Relaxed structures from a DFT study of B on C's site next to P on C's site in SiC (P63mc)

They can include metastable forms and reference structures, such as a clean host or a free molecule. Learned potentials proposed many of the starting structures, and made any amorphous part.

A periodic cell (BC198PSi200, charge +1, net moment 1 μB), relaxed in DD-r2SCAN (15.1% exact exchange):
400
Lattice="15.3472 0 0 -7.6736 13.291 0 0 0 20.0951" pbc="T T T"
Si 0.001 5.314 -0.002
B -6.087 10.612 1.846
C 9.2 0.003 1.883
C 12.252 0.022 1.88
C 15.322 0.019 1.884
C 4.598 2.64 1.88
C 10.742 2.649 1.881
C 1.532 2.654 1.884
C 7.67 2.66 1.885
C 13.807 2.66 1.883
C -3.056 5.302 1.885
C 0.004 5.313 1.885
C 3.066 5.313 1.885
C 6.121 5.282 1.882
C 9.231 5.282 1.884
C -4.52 7.943 1.883
C -1.506 7.972 1.882
C 1.526 7.977 1.882
C 4.558 7.981 1.883
P 7.701 8.025 1.858
C -3.027 10.626 1.885
C 0.011 10.635 1.882
C 3.057 10.638 1.884
C 6.073 10.692 1.885
C -4.603 13.279 1.878
C -1.538 13.289 1.884
Si -0.011 1.788 2.516
Si 3.061 1.77 2.519
Si 6.139 1.765 2.515
Si 9.205 1.77 2.514
Si 12.27 1.78 2.515
Si -1.526 4.424 2.515
Si 1.532 4.426 2.515
Si 4.581 4.399 2.517
Si 7.677 4.422 2.527
Si 10.766 4.399 2.515
Si -3.009 7.071 2.516
Si 0.009 7.084 2.515
Si 3.032 7.087 2.515
Si -1.509 9.745 2.515
Si 1.531 9.749 2.515
Si 4.574 9.76 2.528
Si -3.064 12.392 2.518
Si -0.002 12.404 2.513
Si 3.056 12.412 2.514
Si 6.094 12.456 2.519
Si 5.948 6.988 2.594
Si 9.425 6.981 2.6
Si -4.532 9.718 2.55
Si -6.168 12.482 2.558
Si 7.606 10.036 2.654
C -0.003 1.774 4.405
C 3.068 1.77 4.405
C 6.138 1.771 4.404
C 9.207 1.773 4.404
C 12.275 1.775 4.405
C -1.531 4.428 4.405
C 1.535 4.427 4.404
C 4.601 4.424 4.406
C 7.675 4.433 4.413
C 10.747 4.427 4.406
C -3.055 7.083 4.408
C 0.005 7.085 4.405
C 3.065 7.088 4.406
C 6.115 7.076 4.441
C 9.238 7.078 4.448
C -4.583 9.734 4.443
C -1.527 9.744 4.407
C 1.535 9.746 4.405
C 4.6 9.749 4.417
C -6.144 12.422 4.429
C -3.071 12.4 4.409
C -0.001 12.404 4.404
C 3.065 12.407 4.405
C 6.129 12.414 4.412
C 7.652 9.78 4.479
Si 3.078 0.003 5.039
Si 9.204 0.001 5.028
Si 12.267 0.007 5.034
Si 15.336 0.009 5.044
Si 1.533 2.657 5.03
Si 4.604 2.652 5.031
Si 7.673 2.654 5.03
Si 10.742 2.655 5.031
Si 13.81 2.659 5.03
Si -3.062 5.312 5.032
Si 0.002 5.315 5.028
Si 3.066 5.314 5.03
Si -1.524 7.974 5.032
Si 1.531 7.976 5.031
Si 7.673 7.974 5.033
Si -3.056 10.629 5.043
Si 0.002 10.633 5.03
Si 3.061 10.638 5.033
Si -1.534 13.288 5.028
Si 6.134 5.298 5.051
Si 9.216 5.3 5.053
Si -4.573 7.973 5.064
Si 4.584 7.98 5.052
Si -6.117 10.64 5.053
Si 6.111 10.654 5.073
C 3.072 0 6.916
C 6.139 0 6.911
C 9.206 0.001 6.911
C 12.273 0.002 6.915
C 15.343 0.002 6.919
C -1.536 2.658 6.911
C 1.534 2.657 6.91
C 4.604 2.657 6.911
C 7.673 2.657 6.912
C 10.741 2.658 6.912
C -3.068 5.314 6.913
C 0.001 5.315 6.91
C 3.069 5.316 6.91
C 6.137 5.312 6.922
C 9.21 5.311 6.924
C -4.595 7.971 6.932
C -1.531 7.974 6.913
C 1.535 7.975 6.912
C 4.599 7.977 6.923
C 7.674 7.973 6.91
C -6.133 10.636 6.925
C -3.062 10.634 6.922
C 0.001 10.634 6.912
C 3.066 10.635 6.915
C 6.128 10.641 6.937
Si 1.535 0.887 7.543
Si 4.606 0.886 7.543
Si 7.673 0.885 7.541
Si 10.739 0.887 7.543
Si 13.808 0.888 7.545
Si -0.001 3.544 7.54
Si 3.069 3.543 7.54
Si 6.138 3.539 7.546
Si 9.207 3.539 7.547
Si 12.277 3.543 7.542
Si -1.533 6.202 7.541
Si 1.534 6.203 7.541
Si 4.601 6.201 7.546
Si 7.674 6.199 7.546
Si 0.001 8.862 7.542
Si 3.064 8.865 7.548
Si 6.136 8.862 7.548
Si 9.213 8.86 7.547
Si -1.53 11.521 7.545
Si 1.532 11.521 7.543
Si 10.748 6.198 7.551
Si -3.061 8.862 7.551
Si -4.596 11.52 7.55
Si 4.594 11.525 7.554
Si 7.674 11.522 7.55
C 1.535 0.886 9.429
C 4.605 0.886 9.429
C 7.673 0.886 9.429
C 10.741 0.887 9.43
C 13.81 0.887 9.431
C 0 3.544 9.428
C 3.069 3.544 9.427
C 6.139 3.543 9.431
C 9.207 3.542 9.432
C 12.277 3.543 9.429
C -1.534 6.202 9.428
C 1.535 6.203 9.428
C 4.603 6.202 9.43
C 7.674 6.202 9.43
C 10.744 6.2 9.434
C -3.066 8.861 9.434
C 0.001 8.862 9.429
C 3.068 8.863 9.432
C 6.139 8.86 9.431
C 9.208 8.86 9.431
C -4.601 11.52 9.434
C -1.532 11.521 9.432
C 1.534 11.521 9.43
C 4.6 11.522 9.437
C 7.674 11.52 9.433
Si -0.001 0.002 10.05
Si -1.535 2.659 10.05
Si 1.534 2.659 10.049
Si 0 5.316 10.049
Si 3.068 5.316 10.049
Si 6.138 5.315 10.05
Si 4.602 7.975 10.05
Si 3.071 0.001 10.05
Si 6.14 0.001 10.051
Si 9.207 0.001 10.051
Si 12.275 0.003 10.053
Si 4.604 2.657 10.05
Si 7.673 2.656 10.052
Si 10.743 2.658 10.051
Si -3.067 5.315 10.05
Si 9.209 5.314 10.051
Si -4.602 7.974 10.05
Si -1.532 7.974 10.05
Si 1.534 7.975 10.05
Si 7.674 7.974 10.05
Si -6.138 10.634 10.05
Si -3.066 10.634 10.052
Si 0.001 10.634 10.051
Si 3.066 10.635 10.053
Si 6.137 10.635 10.05
C -0.001 0.002 11.93
C 3.07 0.002 11.931
C 6.139 0.001 11.933
C 9.207 0.001 11.933
C 12.276 0.002 11.933
C -1.535 2.659 11.932
C 1.535 2.659 11.93
C 4.604 2.658 11.931
C 7.673 2.657 11.933
C 10.743 2.658 11.933
C -3.068 5.315 11.93
C 0 5.316 11.931
C 3.068 5.316 11.93
C 6.138 5.316 11.931
C 9.208 5.315 11.932
C -4.603 7.974 11.93
C -1.532 7.974 11.931
C 1.534 7.975 11.932
C 4.603 7.975 11.93
C 7.673 7.974 11.93
C -6.138 10.634 11.93
C -3.067 10.634 11.932
C 0.001 10.633 11.933
C 3.067 10.634 11.933
C 6.137 10.634 11.93
Si 0 1.775 12.557
Si 3.069 1.774 12.558
Si 6.138 1.772 12.56
Si 9.208 1.772 12.56
Si 12.278 1.774 12.56
Si -1.534 4.43 12.559
Si 1.534 4.43 12.559
Si 4.602 4.429 12.556
Si 7.673 4.429 12.557
Si 10.745 4.43 12.557
Si -3.066 7.087 12.555
Si 0.001 7.088 12.559
Si 3.067 7.088 12.556
Si 6.137 7.088 12.554
Si 9.209 7.088 12.554
Si -4.602 9.748 12.554
Si -1.533 9.746 12.558
Si 1.534 9.747 12.56
Si 4.601 9.747 12.555
Si 7.673 9.748 12.553
Si -6.139 12.408 12.554
Si -3.069 12.406 12.558
Si 0 12.405 12.561
Si 3.068 12.406 12.561
Si 6.138 12.408 12.555
C 0 1.776 14.446
C 3.069 1.775 14.446
C 6.138 1.773 14.45
C 9.208 1.773 14.45
C 12.278 1.774 14.449
C -1.533 4.43 14.449
C 1.534 4.43 14.449
C 4.601 4.429 14.445
C 7.673 4.43 14.446
C 10.746 4.43 14.445
C -3.063 7.086 14.441
C 0.001 7.087 14.449
C 3.066 7.087 14.444
C 6.136 7.088 14.442
C 9.209 7.088 14.443
C -4.602 9.747 14.441
C -1.532 9.745 14.446
C 1.534 9.746 14.449
C 4.601 9.747 14.442
C 7.672 9.748 14.44
C -6.139 12.41 14.439
C -3.069 12.406 14.447
C 0 12.405 14.45
C 3.068 12.406 14.45
C 6.138 12.41 14.442
Si -4.595 7.972 15.049
Si -6.138 10.639 15.049
Si 0 0.005 15.059
Si 3.069 0.004 15.061
Si 6.138 0 15.068
Si 9.207 0.001 15.069
Si 12.277 0.002 15.066
Si -1.534 2.659 15.068
Si 1.534 2.659 15.067
Si 4.603 2.658 15.067
Si 7.673 2.658 15.067
Si 10.743 2.659 15.067
Si -3.067 5.316 15.065
Si 0.001 5.316 15.069
Si 3.068 5.316 15.066
Si 6.134 5.314 15.056
Si 9.212 5.314 15.056
Si -1.532 7.974 15.066
Si 1.534 7.974 15.067
Si 4.598 7.973 15.055
Si 7.671 7.975 15.051
Si -3.066 10.632 15.06
Si 0 10.633 15.068
Si 3.068 10.634 15.066
Si 6.135 10.638 15.05
C -0.002 0.007 16.941
C 3.069 0.006 16.942
C 6.131 5.311 16.94
C 9.215 5.312 16.939
C -4.588 7.968 16.926
C 4.594 7.972 16.938
C 7.67 7.974 16.942
C -6.137 10.643 16.927
C -3.063 10.631 16.941
C 6.132 10.642 16.928
C 6.138 0 16.953
C 9.206 0.001 16.954
C 12.276 0.003 16.951
C -1.535 2.66 16.953
C 1.534 2.659 16.953
C 4.602 2.658 16.953
C 7.673 2.659 16.953
C 10.743 2.659 16.952
C -3.067 5.315 16.951
C 0.001 5.316 16.954
C 3.068 5.316 16.953
C -1.531 7.973 16.951
C 1.534 7.974 16.953
C 0.001 10.633 16.953
C 3.067 10.634 16.951
Si 7.673 6.179 17.536
Si 6.116 8.877 17.532
Si 9.235 8.867 17.514
Si 1.534 0.886 17.575
Si 4.603 0.885 17.577
Si 7.672 0.886 17.581
Si 10.74 0.887 17.578
Si 13.811 0.888 17.577
Si 0 3.544 17.581
Si 3.068 3.544 17.579
Si 6.136 3.54 17.576
Si 9.209 3.541 17.576
Si 12.278 3.544 17.579
Si -1.532 6.202 17.58
Si 1.534 6.202 17.58
Si 4.601 6.202 17.571
Si 10.748 6.201 17.569
Si -3.063 8.861 17.572
Si 0.001 8.862 17.579
Si 3.064 8.863 17.576
Si -4.593 11.525 17.556
Si -1.533 11.519 17.579
Si 1.533 11.52 17.58
Si 4.599 11.524 17.574
Si 7.666 11.526 17.552
C 7.673 6.176 19.428
C 6.111 8.882 19.422
C 9.246 8.86 19.384
C -4.585 11.526 19.434
C 7.66 11.529 19.433
C 1.533 0.884 19.47
C 4.602 0.885 19.47
C 7.67 0.888 19.473
C 10.737 0.888 19.469
C 13.809 0.888 19.47
C 0 3.543 19.473
C 3.068 3.543 19.473
C 6.136 3.543 19.471
C 9.207 3.545 19.471
C 12.277 3.543 19.471
C -1.532 6.201 19.472
C 1.535 6.203 19.473
C 4.602 6.204 19.469
C 10.748 6.2 19.466
C -3.062 8.86 19.467
C 0.003 8.862 19.47
C 3.067 8.863 19.47
C -1.532 11.518 19.471
C 1.534 11.521 19.471
C 4.598 11.525 19.468
Si 7.681 7.986 19.799
Si -6.135 10.643 20.01
Si 9.204 0.002 20.092
Si 12.27 0.007 20.088
Si 15.343 0 20.083
Si -1.536 2.658 20.091
Si 1.533 2.655 20.091
Si 4.6 2.653 20.088
Si 7.672 2.658 20.093
Si 10.743 2.657 20.09
Si -3.062 5.312 20.092
Si 3.065 5.314 20.091
Si 6.129 5.312 20.08
Si 9.22 5.313 20.082
Si -4.587 7.97 20.08
Si -1.526 7.974 20.091
Si 1.532 7.975 20.091
Si 4.594 7.974 20.081
Si -3.066 10.632 20.091
Si 0.002 10.634 20.092
Si 3.065 10.637 20.091
Si 6.137 10.653 20.077
Si -4.607 13.284 20.08
Si -1.537 13.289 20.092

A periodic cell (BC198PSi200), relaxed in DD-r2SCAN (15.1% exact exchange):
400
Lattice="15.3472 0 0 -7.6736 13.291 0 0 0 20.0951" pbc="T T T"
Si 0 0.001 -0.001
Si -1.534 2.66 0
Si 1.534 2.66 0
Si -3.068 5.317 0
Si 0 5.317 0
Si 3.068 5.317 0
Si -4.603 7.974 -0.001
Si -1.534 7.974 -0.001
Si 1.534 7.974 0
Si 4.603 7.974 -0.001
Si 7.673 7.975 -0.002
Si -6.139 10.633 -0.001
Si 6.139 10.633 -0.001
C 0 0.001 1.883
C 3.066 0.001 1.878
C 6.137 -0.001 1.877
C 9.21 -0.001 1.877
C 12.281 0.001 1.878
C -1.534 2.659 1.884
C 1.533 2.659 1.884
C 4.601 2.66 1.879
C 7.673 2.661 1.876
C 10.745 2.66 1.879
C -3.068 5.317 1.884
C 0 5.317 1.885
C 3.068 5.317 1.884
C 6.136 5.319 1.878
C 9.211 5.319 1.878
C -4.604 7.975 1.883
C -1.535 7.974 1.884
C 1.534 7.974 1.884
C 4.603 7.975 1.883
C 7.673 7.976 1.882
C -6.14 10.633 1.883
C -3.07 10.63 1.879
C 0 10.63 1.88
C 3.07 10.63 1.879
C 6.139 10.633 1.883
Si 0 1.773 2.511
Si 3.068 1.773 2.508
Si 6.136 1.774 2.497
Si 9.211 1.774 2.497
Si 12.279 1.773 2.508
Si -1.534 4.431 2.512
Si 1.534 4.431 2.512
Si 4.603 4.432 2.508
Si 7.673 4.438 2.496
Si 10.744 4.432 2.508
Si -3.07 7.089 2.511
Si 0 7.089 2.512
Si 3.069 7.089 2.511
Si 6.138 7.091 2.507
Si 9.208 7.091 2.507
Si -4.606 9.746 2.509
Si -1.535 9.746 2.509
Si 1.535 9.746 2.509
Si 4.605 9.746 2.509
Si 7.673 9.747 2.51
Si -6.141 12.405 2.509
Si -3.076 12.402 2.496
Si 0 12.402 2.498
Si 3.076 12.402 2.496
Si 6.14 12.405 2.509
C 0 1.772 4.402
C 3.068 1.772 4.398
C 6.136 1.774 4.385
C 9.211 1.774 4.385
C 12.279 1.772 4.398
C -1.535 4.431 4.402
C 1.534 4.431 4.402
C 4.604 4.431 4.399
C 7.673 4.446 4.379
C 10.743 4.431 4.399
C -3.07 7.09 4.402
C 0 7.089 4.403
C 3.069 7.09 4.402
C 6.138 7.094 4.396
C 9.208 7.093 4.396
C -4.607 9.746 4.399
C -1.536 9.748 4.401
C 1.535 9.748 4.401
C 4.606 9.746 4.399
C 7.673 9.748 4.4
C -6.142 12.404 4.399
C -3.084 12.397 4.38
C 0 12.403 4.387
C 3.084 12.397 4.38
C 6.141 12.404 4.399
Si 0 0 5.02
Si 3.064 -0.001 5.016
Si 12.283 -0.001 5.016
Si -1.534 2.659 5.022
Si 1.534 2.659 5.022
Si 4.602 2.658 5.015
Si 7.673 2.68 4.976
Si 10.745 2.658 5.015
Si -3.069 5.317 5.022
Si 0 5.317 5.023
Si 3.069 5.317 5.022
Si 6.138 5.324 5.012
Si 9.209 5.324 5.012
Si -4.605 7.976 5.02
Si -1.535 7.975 5.022
Si 1.535 7.975 5.022
Si 4.605 7.976 5.02
Si 7.673 7.977 5.02
Si -3.074 10.63 5.016
Si 0 10.633 5.018
Si 3.074 10.63 5.016
Si 6.14 10.633 5.021
Si 9.207 10.633 5.021
Si -1.555 13.281 4.974
Si 1.555 13.281 4.974
C -1.564 13.275 6.849
C 1.563 13.275 6.849
C 0 -0.001 6.905
C -1.534 2.658 6.906
C 1.534 2.658 6.906
C 4.602 2.656 6.902
C 7.673 2.687 6.851
C 10.745 2.656 6.902
C -3.07 5.317 6.906
C 0 5.317 6.907
C 3.069 5.317 6.906
C 6.139 5.327 6.894
C 9.208 5.327 6.894
C -4.606 7.977 6.903
C -1.535 7.976 6.907
C 1.535 7.976 6.907
C 4.605 7.977 6.903
C 7.673 7.978 6.904
C -3.075 10.632 6.902
C 0 10.636 6.91
C 3.074 10.632 6.902
C 6.14 10.633 6.905
C 9.206 10.633 6.905
C -4.609 13.288 6.902
C 4.609 13.288 6.902
Si 7.673 0.881 7.275
Si 1.53 0.886 7.534
Si 4.594 0.885 7.525
Si 10.753 0.885 7.525
Si 13.816 0.886 7.534
Si 0 3.546 7.536
Si 3.067 3.546 7.537
Si 12.28 3.546 7.537
Si 6.13 3.56 7.517
Si 9.216 3.56 7.517
Si -1.535 6.203 7.536
Si 1.534 6.203 7.536
Si 4.603 6.207 7.533
Si 7.673 6.207 7.533
Si 10.744 6.208 7.533
Si -3.072 8.859 7.533
Si 0 8.859 7.537
Si 3.072 8.859 7.533
Si 6.14 8.862 7.536
Si 9.207 8.862 7.536
Si -4.609 11.517 7.535
Si -1.544 11.513 7.526
Si 1.543 11.513 7.526
Si 4.609 11.517 7.535
Si 7.673 11.519 7.536
C 1.519 0.889 9.425
C 4.553 0.884 9.425
P 7.673 0.898 9.417
C 10.794 0.884 9.425
C 13.827 0.889 9.425
C 0 3.547 9.425
C 3.064 3.546 9.425
C 12.282 3.546 9.425
C 6.1 3.602 9.396
C 9.247 3.602 9.396
C -1.533 6.203 9.426
C 1.532 6.203 9.426
C 4.592 6.22 9.422
C 7.673 6.211 9.426
C 10.755 6.22 9.422
C -3.074 8.849 9.423
C 3.074 8.849 9.423
C 0 8.86 9.427
C 6.139 8.862 9.427
C 9.208 8.862 9.427
C -4.612 11.516 9.427
C -1.563 11.478 9.425
C 1.563 11.478 9.425
C 4.611 11.516 9.427
C 7.673 11.519 9.427
Si -3.067 5.32 10.05
Si 0 5.317 10.049
Si 3.067 5.32 10.05
Si -1.536 7.971 10.049
Si 1.535 7.971 10.049
Si 0 -0.001 10.051
Si -1.531 2.662 10.05
Si 1.53 2.662 10.05
Si 4.598 2.669 10.059
Si 10.749 2.669 10.059
Si 7.673 2.923 10.117
Si 6.119 5.354 10.055
Si 9.228 5.354 10.055
Si -4.605 7.977 10.051
Si 4.604 7.977 10.051
Si 7.673 7.979 10.053
Si -3.094 10.6 10.053
Si 0 10.625 10.056
Si 3.094 10.6 10.053
Si 6.144 10.63 10.052
Si 9.202 10.63 10.052
Si -1.739 13.176 10.145
Si 1.738 13.176 10.145
Si -4.645 13.288 10.054
Si 4.644 13.288 10.054
C 0 -0.001 11.935
C -1.525 2.658 11.932
C 1.525 2.658 11.932
C 4.569 2.657 11.936
C 10.778 2.657 11.936
C -3.067 5.318 11.933
C 0 5.317 11.932
C 3.067 5.318 11.933
C 6.123 5.35 11.938
C 9.223 5.35 11.938
C -4.602 7.982 11.934
C -1.535 7.974 11.932
C 1.534 7.974 11.932
C 4.601 7.982 11.934
C 7.673 7.98 11.936
C -3.082 10.62 11.938
C 0 10.629 11.935
C 3.081 10.62 11.938
C 6.141 10.632 11.936
C 9.206 10.632 11.936
C -4.617 13.285 11.939
C 4.616 13.285 11.939
B 7.673 2.673 11.984
C -1.582 13.247 11.983
C 1.581 13.247 11.983
Si 0 1.773 12.563
Si 3.054 1.774 12.564
Si 6.105 1.765 12.58
Si 9.242 1.765 12.58
Si 12.293 1.774 12.564
Si -1.534 4.431 12.561
Si 1.534 4.431 12.561
Si 4.607 4.432 12.563
Si 10.74 4.432 12.563
Si 7.673 4.474 12.598
Si -3.071 7.088 12.562
Si 0 7.088 12.561
Si 3.07 7.088 12.562
Si 6.132 7.099 12.566
Si 9.215 7.099 12.566
Si -4.61 9.741 12.568
Si -1.539 9.743 12.565
Si 1.539 9.743 12.565
Si 4.609 9.741 12.568
Si 7.673 9.746 12.566
Si -6.146 12.402 12.568
Si -3.101 12.379 12.598
Si 0 12.397 12.574
Si 3.101 12.379 12.598
Si 6.146 12.402 12.568
C 0 1.771 14.453
C 3.064 1.77 14.455
C 6.119 1.761 14.479
C 9.227 1.761 14.479
C 12.283 1.77 14.455
C -1.535 4.43 14.451
C 1.534 4.43 14.451
C 4.606 4.43 14.456
C 10.741 4.43 14.456
C 7.673 4.461 14.492
C -3.07 7.089 14.452
C 0 7.089 14.451
C 3.07 7.089 14.452
C 6.137 7.095 14.457
C 9.21 7.095 14.457
C -4.607 9.745 14.457
C -1.536 9.747 14.454
C 1.536 9.747 14.454
C 4.606 9.745 14.457
C 7.673 9.747 14.455
C -6.142 12.403 14.456
C -3.083 12.395 14.474
C 0 12.406 14.46
C 3.082 12.395 14.474
C 6.142 12.403 14.456
Si 0 0 15.076
Si 3.062 0 15.081
Si 6.132 -0.001 15.083
Si 9.215 -0.001 15.083
Si 12.284 0 15.081
Si -1.534 2.658 15.074
Si 1.533 2.658 15.074
Si 4.6 2.656 15.08
Si 7.673 2.661 15.056
Si 10.746 2.656 15.08
Si 0 5.316 15.072
Si 3.071 5.315 15.072
Si 6.138 5.324 15.085
Si 9.208 5.324 15.085
Si 12.275 5.315 15.072
Si -4.605 7.974 15.076
Si -1.535 7.973 15.073
Si 1.535 7.973 15.073
Si 4.604 7.974 15.076
Si 7.673 7.975 15.075
Si -3.074 10.627 15.083
Si 0 10.633 15.075
Si 3.073 10.627 15.083
Si 6.14 10.632 15.076
Si 9.207 10.632 15.076
C 0 0.001 16.959
C 3.066 0.001 16.963
C 12.28 0.001 16.963
C -1.534 2.659 16.958
C 1.533 2.659 16.958
C 4.599 2.66 16.964
C 7.673 2.658 16.954
C 10.748 2.66 16.964
C -3.068 5.317 16.957
C 0 5.317 16.956
C 3.068 5.317 16.957
C 6.133 5.32 16.967
C 9.213 5.32 16.967
C -4.603 7.974 16.96
C -1.535 7.974 16.957
C 1.534 7.974 16.957
C 4.603 7.974 16.96
C 7.673 7.975 16.959
C -6.139 10.632 16.959
C -3.07 10.629 16.963
C 0 10.631 16.958
C 3.07 10.629 16.963
C 6.139 10.632 16.959
C -1.536 13.286 16.965
C 1.536 13.286 16.965
Si 1.533 0.888 17.586
Si 4.603 0.887 17.586
Si 7.673 0.888 17.582
Si 10.744 0.887 17.586
Si 13.814 0.888 17.586
Si 0 3.545 17.585
Si 3.068 3.546 17.587
Si 6.139 3.544 17.582
Si 9.208 3.544 17.582
Si 12.279 3.546 17.587
Si -1.534 6.202 17.584
Si 1.534 6.202 17.584
Si 4.601 6.203 17.588
Si 7.673 6.202 17.587
Si 10.746 6.203 17.588
Si -3.069 8.858 17.587
Si 0 8.859 17.584
Si 3.069 8.858 17.587
Si 6.138 8.86 17.586
Si 9.208 8.86 17.586
Si -4.605 11.518 17.586
Si -1.535 11.517 17.588
Si 1.534 11.517 17.588
Si 4.605 11.518 17.586
Si 7.673 11.519 17.586
C 1.533 0.888 19.475
C 4.603 0.886 19.475
C 7.673 0.886 19.473
C 10.744 0.886 19.475
C 13.814 0.888 19.475
C 0 3.546 19.475
C 3.067 3.546 19.476
C 6.138 3.545 19.473
C 9.209 3.545 19.473
C 12.28 3.546 19.476
C -1.534 6.203 19.475
C 1.534 6.203 19.475
C 4.601 6.204 19.477
C 7.673 6.204 19.476
C 10.746 6.204 19.477
C -3.069 8.859 19.475
C 0 8.859 19.474
C 3.068 8.859 19.475
C 6.138 8.861 19.475
C 9.209 8.861 19.475
C -4.605 11.519 19.475
C -1.535 11.516 19.476
C 1.534 11.516 19.476
C 4.604 11.519 19.475
C 7.673 11.52 19.475
Si 3.067 0.001 20.091
Si 6.138 0 20.089
Si 9.208 0 20.089
Si 12.279 0.001 20.091
Si 4.602 2.66 20.09
Si 7.673 2.659 20.088
Si 10.744 2.66 20.09
Si 6.137 5.317 20.09
Si 9.21 5.317 20.09
Si -3.07 10.63 20.092
Si 0 10.63 20.092
Si 3.069 10.63 20.092
